Relaxed surfaces of ZnTeGa2As3In (Pc)

Miller indices refer to the conventional cell with roughly a = 7.2 Å, b = 16.6 Å, c = 7.2 Å, beta = 109.7°. A slab's termination, or an adsorbate's site, needn't be the most stable one. Unless it was free, the lattice is the bulk crystal's, which may come from another functional.

A (010) slab (24 As, 16 Ga, 8 In, 8 Te and 8 Zn atoms), relaxed in r2SCAN+rVV10 with the first 34 atoms held:
64
Lattice="7.1608 0 0 2.3995 6.7519 0 0 0 45.5224" pbc="T T F"
As 5.85 4.263 13.533
As 4.651 0.887 15.338
In 9.502 6.712 15.445
Ga 4.723 3.338 15.506
As 2.387 4.092 15.607
As 5.961 4.082 17.506
In 5.934 6.714 17.533
As 1.094 0.893 17.613
Ga 8.319 3.34 17.6
Ga 4.684 3.297 19.442
As 2.381 4.215 19.545
Ga 9.453 6.687 19.501
As 4.788 0.852 19.651
Zn 1.255 3.41 21.52
Zn 3.628 0.04 21.592
Te 5.913 4.181 21.639
Te 1.131 0.798 21.701
Te 2.331 4.174 23.821
Te 4.713 0.805 23.883
Zn 4.827 3.415 23.93
Zn 0.056 0.034 24.003
As 5.988 4.228 25.871
As 1.181 0.839 25.978
Ga 8.253 3.311 26.022
Ga 5.883 6.673 26.081
As 2.293 4.269 27.909
Ga 9.519 6.716 27.923
As 4.761 0.706 28.017
In 4.735 3.338 27.989
As 1.187 0.716 29.915
Ga 5.922 6.713 30.017
In 8.303 3.336 30.077
As 5.85 4.263 30.184
As 4.651 0.887 31.989
Te 4.596 0.715 7.042
Te 2.221 4.098 6.979
Zn 4.508 3.193 7.722
Zn 9.3 6.554 7.769
As 5.999 4.232 9.234
As 1.192 0.847 9.337
Ga 8.277 3.324 9.284
Ga 5.904 6.687 9.35
As 2.288 4.264 11.225
As 4.755 0.699 11.336
Ga 9.524 6.718 11.29
In 4.736 3.336 11.351
As 1.192 0.721 13.274
In 8.308 3.344 13.409
Ga 5.928 6.714 13.35
In 9.508 6.72 32.114
Ga 4.728 3.338 32.172
As 2.391 4.097 32.248
Ga 8.325 3.342 34.232
As 5.955 4.075 34.186
In 5.936 6.711 34.171
As 1.089 0.888 34.298
Ga 4.704 3.311 36.173
As 2.392 4.223 36.186
Ga 9.476 6.7 36.238
As 4.799 0.856 36.289
Zn 8.1 3.178 37.753
Zn 5.708 6.569 37.8
Te 1.021 0.722 38.544
Te 5.796 4.091 38.481
